Relaxed structures from a DFT study of As on P's site at the Ga core of the Lomer edge dislocation in GaP (F-43m)

They can include metastable forms and reference structures, such as a clean host or a free molecule. Learned potentials proposed many of the starting structures, and made any amorphous part.

The defect in the dipole's cell (AsGa280P279), relaxed in r2SCAN:
560
Lattice="19.1433 -19.3605 -1.9294 19.1434 19.3605 1.9258 0 0 15.4207" pbc="T T T"
Ga 19.16 -17.302 -0.003
P 17.359 -15.868 -0.003
P 21.17 -15.921 -0.003
Ga 19.658 -11.772 -0.003
Ga 23.496 -11.803 -0.003
Ga 15.91 -11.67 -0.002
Ga 12.148 -11.505 -0.002
P 25.494 -10.454 -0.003
P 21.594 -10.387 -0.003
P 10.209 -10.254 -0.002
P 14.079 -10.26 -0.002
P 17.822 -10.337 -0.002
Ga 8.297 -6.414 -0.002
Ga 12.122 -6.414 -0.002
Ga 15.873 -6.31 -0.002
Ga 19.593 -6.22 -0.003
Ga 23.451 -6.208 -0.003
Ga 27.38 -6.126 -0.004
Ga 31.325 -6.126 -0.004
P 10.21 -5.16 -0.002
P 6.461 -5.024 -0.001
P 13.958 -5.024 -0.002
P 17.659 -4.839 -0.003
P 21.47 -4.827 -0.003
P 25.356 -4.77 -0.004
P 33.348 -4.771 -0.004
P 29.352 -4.656 -0.004
Ga 9.001 -1.2 -0.009
Ga 11.421 -1.192 -0.003
Ga 5.327 -0.792 0
Ga 15.092 -0.791 -0.003
Ga 1.463 -0.723 -0.006
Ga 18.947 -0.714 -0.003
Ga 22.832 -0.669 -0.003
Ga 35.871 -0.671 -0.004
Ga 26.783 -0.575 -0.003
Ga 31.921 -0.575 -0.004
P 18.786 -18.65 1.925
Ga 21.398 -14.554 1.926
Ga 17.584 -14.507 1.925
P 23.401 -13.189 1.933
P 19.545 -13.139 1.925
P 15.837 -12.994 1.925
Ga 10.209 -8.963 1.926
Ga 14.07 -8.967 1.925
Ga 17.825 -8.996 1.925
Ga 21.599 -8.996 1.924
Ga 25.486 -9.023 1.925
P 8.275 -7.704 1.926
P 12.144 -7.704 1.925
P 15.949 -7.625 1.925
P 19.691 -7.589 1.925
P 23.532 -7.611 1.924
P 27.419 -7.562 1.924
Ga 10.21 -3.881 1.926
Ga 6.58 -3.716 1.926
Ga 13.84 -3.716 1.925
Ga 17.466 -3.482 1.925
Ga 21.286 -3.452 1.924
Ga 25.224 -3.372 1.924
Ga 33.48 -3.373 1.924
Ga 29.352 -3.224 1.924
P 8.454 -2.428 1.926
P 11.966 -2.429 1.926
P 4.92 -2.13 1.927
P 15.498 -2.128 1.925
P 19.286 -2.064 1.925
P 23.145 -2.032 1.924
P 35.558 -2.033 1.923
P 27.153 -1.927 1.924
P 31.551 -1.928 1.924
Ga 7.925 1.797 1.926
Ga 12.565 1.831 1.925
Ga 3.837 1.976 1.927
Ga 16.534 2.012 1.925
Ga 20.391 2.059 1.925
Ga 24.176 2.119 1.925
Ga 34.524 2.118 1.923
Ga 27.701 2.575 1.924
Ga 31 2.575 1.924
P 10.229 2.982 1.926
As 5.994 3.326 1.926
P 14.432 3.33 1.925
P 18.377 3.44 1.925
P 22.195 3.492 1.925
P 25.758 3.772 1.924
P 32.942 3.771 1.924
P 29.351 4.122 1.924
Ga 8.27 7.419 1.926
Ga 12.148 7.415 1.926
Ga 16.067 7.554 1.925
Ga 19.904 7.588 1.925
Ga 23.652 7.691 1.924
Ga 27.414 7.855 1.924
P 10.21 8.884 1.926
P 14.068 8.903 1.926
P 17.967 8.971 1.925
P 21.739 9.024 1.925
P 25.482 9.1 1.925
Ga 19.967 13.139 1.925
Ga 23.688 13.051 1.925
Ga 16.11 13.151 1.925
P 18.09 14.532 1.925
P 21.902 14.52 1.925
Ga 19.17 -17.303 3.852
P 17.367 -15.868 3.852
P 21.184 -15.92 3.853
Ga 19.657 -11.771 3.853
Ga 23.488 -11.795 3.858
Ga 15.909 -11.67 3.853
Ga 12.147 -11.505 3.853
P 25.494 -10.454 3.854
P 21.59 -10.381 3.855
P 10.209 -10.254 3.853
P 14.079 -10.26 3.853
P 17.821 -10.336 3.853
Ga 8.297 -6.414 3.854
Ga 12.122 -6.414 3.853
Ga 15.873 -6.31 3.853
Ga 19.593 -6.22 3.852
Ga 23.451 -6.207 3.852
Ga 27.38 -6.125 3.852
Ga 31.325 -6.126 3.852
P 10.21 -5.16 3.853
P 6.461 -5.024 3.854
P 13.957 -5.024 3.853
P 17.658 -4.839 3.852
P 21.47 -4.826 3.852
P 25.356 -4.77 3.852
P 33.348 -4.771 3.851
P 29.352 -4.656 3.852
Ga 9.001 -1.199 3.861
Ga 11.421 -1.192 3.854
Ga 5.327 -0.792 3.853
Ga 15.091 -0.791 3.853
Ga 1.463 -0.723 3.859
Ga 18.947 -0.714 3.852
Ga 22.832 -0.669 3.852
Ga 35.871 -0.67 3.851
Ga 26.783 -0.575 3.852
Ga 31.921 -0.575 3.851
P 7.436 0.506 3.858
P 12.991 0.514 3.853
P 3.509 0.651 3.864
P 16.897 0.666 3.853
P 20.772 0.713 3.852
P 24.658 0.785 3.852
P 34.045 0.785 3.851
P 28.231 1.295 3.852
P 30.472 1.294 3.852
Ga 10.212 4.45 3.857
Ga 14.267 4.713 3.853
Ga 6.158 4.752 3.903
Ga 18.164 4.807 3.853
Ga 21.977 4.853 3.853
Ga 25.661 5.094 3.852
Ga 33.043 5.093 3.851
Ga 29.352 5.368 3.852
P 8.259 5.983 3.862
P 12.17 5.97 3.854
P 16.155 6.158 3.853
P 20.017 6.221 3.853
P 23.723 6.366 3.852
P 27.419 6.573 3.852
P 31.285 6.573 3.851
Ga 10.21 10.329 3.853
Ga 14.076 10.335 3.853
Ga 17.962 10.361 3.853
Ga 21.736 10.364 3.852
Ga 25.492 10.394 3.852
P 16.029 11.747 3.853
P 23.612 11.735 3.852
P 12.143 11.798 3.853
P 19.87 11.77 3.853
Ga 18.273 15.906 3.853
Ga 22.094 15.877 3.853
P 20.272 17.293 3.853
P 18.789 -18.648 5.78
Ga 21.399 -14.552 5.78
Ga 17.585 -14.508 5.78
P 23.407 -13.2 5.78
P 19.545 -13.139 5.78
P 15.838 -12.995 5.78
Ga 10.209 -8.963 5.781
Ga 14.07 -8.967 5.78
Ga 17.825 -8.996 5.78
Ga 21.597 -8.993 5.782
Ga 25.486 -9.022 5.78
P 8.275 -7.704 5.781
P 12.144 -7.704 5.781
P 15.949 -7.625 5.781
P 19.689 -7.587 5.781
P 23.531 -7.61 5.78
P 27.419 -7.561 5.78
Ga 10.213 -3.884 5.783
Ga 6.578 -3.718 5.782
Ga 13.841 -3.716 5.781
Ga 17.466 -3.482 5.78
Ga 21.286 -3.451 5.78
Ga 25.224 -3.371 5.779
Ga 33.481 -3.372 5.779
Ga 29.353 -3.223 5.779
P 8.455 -2.436 5.787
P 11.967 -2.43 5.782
P 4.921 -2.129 5.782
P 15.498 -2.127 5.78
P 19.286 -2.064 5.78
P 23.145 -2.032 5.78
P 35.558 -2.033 5.779
P 27.153 -1.927 5.779
P 31.551 -1.928 5.779
Ga 7.862 1.832 5.781
Ga 12.559 1.831 5.781
Ga 3.885 2.013 5.783
Ga 16.531 2.012 5.78
Ga 20.391 2.059 5.78
Ga 24.176 2.119 5.78
Ga 34.528 2.119 5.778
Ga 27.702 2.575 5.779
Ga 31.002 2.575 5.779
P 10.21 2.984 5.783
P 5.992 3.332 5.796
P 14.427 3.33 5.781
P 18.376 3.44 5.78
P 22.195 3.492 5.78
P 25.759 3.771 5.779
P 32.945 3.771 5.779
P 29.352 4.121 5.779
Ga 8.277 7.425 5.787
Ga 12.149 7.416 5.782
Ga 16.068 7.555 5.781
Ga 19.904 7.588 5.78
Ga 23.652 7.691 5.78
Ga 27.414 7.855 5.78
P 10.214 8.888 5.784
P 14.069 8.903 5.781
P 17.967 8.971 5.781
P 21.739 9.024 5.78
P 25.482 9.1 5.78
Ga 19.967 13.139 5.78
Ga 23.688 13.051 5.78
Ga 16.11 13.151 5.781
P 18.09 14.532 5.781
P 21.902 14.52 5.78
Ga 19.171 -17.302 7.708
P 17.367 -15.868 7.708
P 21.186 -15.92 7.707
Ga 19.658 -11.771 7.707
Ga 23.493 -11.803 7.707
Ga 15.91 -11.67 7.708
Ga 12.148 -11.506 7.708
P 25.493 -10.455 7.707
P 21.594 -10.386 7.707
P 10.209 -10.254 7.708
P 14.08 -10.261 7.708
P 17.822 -10.336 7.708
Ga 8.297 -6.414 7.709
Ga 12.123 -6.415 7.709
Ga 15.873 -6.31 7.708
Ga 19.592 -6.218 7.708
Ga 23.451 -6.206 7.707
Ga 27.38 -6.124 7.707
Ga 31.326 -6.124 7.707
P 10.211 -5.162 7.71
P 6.461 -5.025 7.71
P 13.957 -5.024 7.709
P 17.657 -4.838 7.708
P 21.469 -4.826 7.707
P 25.356 -4.769 7.707
P 33.349 -4.77 7.707
P 29.353 -4.655 7.707
Ga 8.998 -1.19 7.709
Ga 11.42 -1.19 7.708
Ga 5.326 -0.792 7.709
Ga 15.091 -0.79 7.708
Ga 1.47 -0.715 7.71
Ga 18.947 -0.714 7.708
Ga 22.832 -0.669 7.707
Ga 35.873 -0.67 7.706
Ga 26.783 -0.575 7.707
Ga 31.922 -0.575 7.706
P 7.427 0.514 7.708
P 12.99 0.515 7.708
P 3.52 0.665 7.71
P 16.896 0.666 7.708
P 20.772 0.713 7.708
P 24.658 0.785 7.708
P 34.047 0.786 7.706
P 28.232 1.295 7.707
P 30.472 1.295 7.707
Ga 10.209 4.452 7.71
Ga 6.153 4.715 7.717
Ga 14.265 4.714 7.708
Ga 18.164 4.807 7.708
Ga 21.977 4.853 7.708
Ga 25.661 5.093 7.707
Ga 33.044 5.093 7.706
Ga 29.353 5.368 7.707
P 8.25 5.972 7.71
P 12.169 5.97 7.709
P 16.154 6.158 7.708
P 20.017 6.22 7.708
P 23.723 6.366 7.707
P 27.419 6.572 7.707
P 31.286 6.572 7.706
Ga 10.211 10.331 7.71
Ga 14.076 10.335 7.709
Ga 17.962 10.361 7.708
Ga 21.736 10.364 7.707
Ga 25.492 10.394 7.707
P 16.03 11.747 7.708
P 23.612 11.736 7.707
P 12.144 11.799 7.709
P 19.87 11.769 7.708
Ga 18.272 15.905 7.709
Ga 22.095 15.877 7.708
P 20.271 17.29 7.711
P 18.789 -18.648 9.635
Ga 21.399 -14.552 9.634
Ga 17.585 -14.508 9.635
P 23.407 -13.2 9.634
P 19.545 -13.139 9.635
P 15.838 -12.995 9.636
Ga 10.209 -8.964 9.636
Ga 14.071 -8.968 9.636
Ga 17.825 -8.996 9.635
Ga 21.597 -8.993 9.632
Ga 25.486 -9.022 9.634
P 8.275 -7.705 9.636
P 12.145 -7.706 9.636
P 15.949 -7.625 9.636
P 19.689 -7.587 9.634
P 23.531 -7.61 9.634
P 27.419 -7.562 9.634
Ga 10.21 -3.881 9.636
Ga 6.579 -3.715 9.636
Ga 13.839 -3.716 9.636
Ga 17.465 -3.482 9.636
Ga 21.286 -3.451 9.635
Ga 25.224 -3.371 9.635
Ga 33.481 -3.372 9.634
Ga 29.353 -3.223 9.634
P 8.454 -2.428 9.636
P 11.966 -2.428 9.636
P 4.919 -2.129 9.637
P 15.497 -2.127 9.636
P 19.285 -2.064 9.635
P 23.145 -2.032 9.635
P 35.559 -2.033 9.634
P 27.154 -1.927 9.635
P 31.552 -1.927 9.634
Ga 7.86 1.83 9.636
Ga 12.557 1.832 9.636
Ga 3.886 2.012 9.637
Ga 16.531 2.013 9.635
Ga 20.39 2.059 9.635
Ga 24.176 2.119 9.635
Ga 34.529 2.119 9.634
Ga 27.702 2.575 9.634
Ga 31.002 2.575 9.634
P 10.208 2.984 9.636
P 5.991 3.329 9.636
P 14.427 3.33 9.636
P 18.376 3.44 9.636
P 22.195 3.492 9.635
P 25.759 3.771 9.635
P 32.946 3.771 9.634
P 29.352 4.121 9.634
Ga 8.271 7.418 9.636
Ga 12.148 7.416 9.636
Ga 16.067 7.554 9.636
Ga 19.904 7.588 9.635
Ga 23.651 7.691 9.635
Ga 27.414 7.855 9.634
P 10.21 8.884 9.636
P 14.068 8.903 9.636
P 17.967 8.971 9.636
P 21.739 9.024 9.635
P 25.482 9.1 9.635
Ga 23.688 13.05 9.636
Ga 19.968 13.138 9.636
Ga 16.11 13.15 9.636
P 18.09 14.531 9.637
P 21.902 14.519 9.636
Ga 19.17 -17.303 11.563
P 17.367 -15.868 11.563
P 21.184 -15.92 11.562
Ga 19.657 -11.771 11.562
Ga 23.489 -11.795 11.556
Ga 15.91 -11.67 11.563
Ga 12.148 -11.506 11.563
P 25.494 -10.454 11.56
P 21.59 -10.381 11.559
P 10.209 -10.254 11.564
P 14.079 -10.261 11.563
P 17.821 -10.336 11.563
Ga 8.297 -6.414 11.564
Ga 12.123 -6.415 11.562
Ga 15.874 -6.31 11.563
Ga 19.593 -6.22 11.563
Ga 23.451 -6.207 11.562
Ga 27.38 -6.125 11.562
Ga 31.325 -6.126 11.562
P 10.211 -5.163 11.562
P 6.461 -5.025 11.563
P 13.958 -5.024 11.563
P 17.659 -4.839 11.563
P 21.47 -4.826 11.562
P 25.356 -4.77 11.562
P 33.349 -4.771 11.562
P 29.353 -4.656 11.562
Ga 8.998 -1.19 11.563
Ga 11.42 -1.19 11.564
Ga 5.326 -0.792 11.565
Ga 15.091 -0.79 11.563
Ga 1.47 -0.715 11.564
Ga 18.947 -0.714 11.563
Ga 22.832 -0.669 11.563
Ga 35.873 -0.67 11.561
Ga 26.783 -0.575 11.562
Ga 31.922 -0.575 11.562
P 7.427 0.514 11.565
P 12.99 0.515 11.563
P 3.52 0.665 11.564
P 16.896 0.666 11.563
P 20.772 0.713 11.563
P 24.658 0.785 11.563
P 34.047 0.786 11.561
P 28.232 1.295 11.562
P 30.472 1.295 11.562
Ga 10.209 4.452 11.563
Ga 6.153 4.715 11.556
Ga 14.265 4.714 11.563
Ga 18.164 4.807 11.563
Ga 21.977 4.853 11.563
Ga 25.661 5.094 11.562
Ga 33.044 5.093 11.562
Ga 29.352 5.368 11.562
P 8.25 5.972 11.562
P 12.169 5.97 11.563
P 16.154 6.158 11.563
P 20.017 6.22 11.563
P 23.723 6.366 11.562
P 27.419 6.572 11.562
P 31.286 6.572 11.562
Ga 10.211 10.331 11.562
Ga 14.076 10.335 11.563
Ga 17.962 10.361 11.563
Ga 21.736 10.363 11.563
Ga 25.492 10.393 11.562
P 16.029 11.746 11.563
P 23.612 11.734 11.562
P 12.144 11.799 11.563
P 19.87 11.769 11.563
Ga 18.274 15.907 11.563
Ga 22.095 15.877 11.563
P 20.275 17.295 11.563
P 18.786 -18.65 13.49
Ga 21.398 -14.554 13.489
Ga 17.584 -14.508 13.49
P 23.401 -13.189 13.481
P 19.545 -13.139 13.49
P 15.838 -12.995 13.491
Ga 10.209 -8.963 13.491
Ga 14.07 -8.967 13.491
Ga 17.825 -8.996 13.491
Ga 21.599 -8.996 13.49
Ga 25.486 -9.023 13.488
P 8.275 -7.704 13.492
P 12.144 -7.704 13.491
P 15.949 -7.625 13.491
P 19.691 -7.589 13.49
P 23.532 -7.612 13.49
P 27.419 -7.562 13.489
Ga 10.213 -3.884 13.489
Ga 6.578 -3.718 13.49
Ga 13.841 -3.716 13.49
Ga 17.466 -3.482 13.49
Ga 21.286 -3.452 13.49
Ga 25.224 -3.372 13.49
Ga 33.48 -3.373 13.489
Ga 29.352 -3.224 13.489
P 8.455 -2.436 13.486
P 11.967 -2.43 13.49
P 4.921 -2.129 13.492
P 15.498 -2.128 13.49
P 19.286 -2.064 13.49
P 23.145 -2.032 13.49
P 35.558 -2.033 13.489
P 27.153 -1.927 13.49
P 31.551 -1.928 13.489
Ga 7.862 1.832 13.492
Ga 12.559 1.831 13.491
Ga 3.885 2.013 13.491
Ga 16.531 2.012 13.491
Ga 20.391 2.059 13.49
Ga 24.176 2.119 13.49
Ga 34.528 2.119 13.489
Ga 27.702 2.576 13.489
Ga 31.002 2.575 13.49
P 10.21 2.984 13.489
P 5.992 3.332 13.477
P 14.427 3.33 13.491
P 18.376 3.44 13.491
P 22.195 3.492 13.491
P 25.759 3.772 13.49
P 32.945 3.771 13.489
P 29.352 4.121 13.49
Ga 8.277 7.425 13.485
Ga 12.149 7.416 13.49
Ga 16.068 7.554 13.491
Ga 19.904 7.588 13.491
Ga 23.652 7.691 13.49
Ga 27.414 7.855 13.49
P 10.214 8.888 13.488
P 14.069 8.903 13.491
P 17.967 8.971 13.491
P 21.739 9.024 13.49
P 25.482 9.1 13.49
Ga 23.688 13.05 13.489
Ga 19.967 13.138 13.491
Ga 16.11 13.15 13.491
P 18.09 14.531 13.49
P 21.902 14.519 13.49
P 7.436 0.506 15.415
P 12.991 0.514 15.418
P 3.509 0.651 15.41
P 16.897 0.666 15.418
P 20.772 0.713 15.418
P 24.658 0.785 15.418
P 34.045 0.785 15.416
P 28.231 1.295 15.417
P 30.471 1.294 15.417
Ga 10.212 4.45 15.415
Ga 14.267 4.713 15.418
Ga 6.158 4.752 15.37
Ga 18.164 4.807 15.418
Ga 21.977 4.853 15.418
Ga 25.661 5.094 15.417
Ga 33.044 5.093 15.417
Ga 29.352 5.368 15.417
P 8.259 5.983 15.41
P 12.17 5.97 15.418
P 16.155 6.158 15.418
P 20.017 6.22 15.418
P 23.723 6.366 15.418
P 27.419 6.573 15.417
P 31.285 6.573 15.417
Ga 10.21 10.329 15.419
Ga 14.076 10.335 15.419
Ga 17.962 10.361 15.418
Ga 21.736 10.364 15.418
Ga 25.492 10.394 15.418
P 16.029 11.746 15.419
P 23.612 11.735 15.418
P 12.143 11.798 15.419
P 19.87 11.769 15.418
Ga 18.272 15.905 15.417
Ga 22.095 15.877 15.418
P 20.271 17.29 15.414
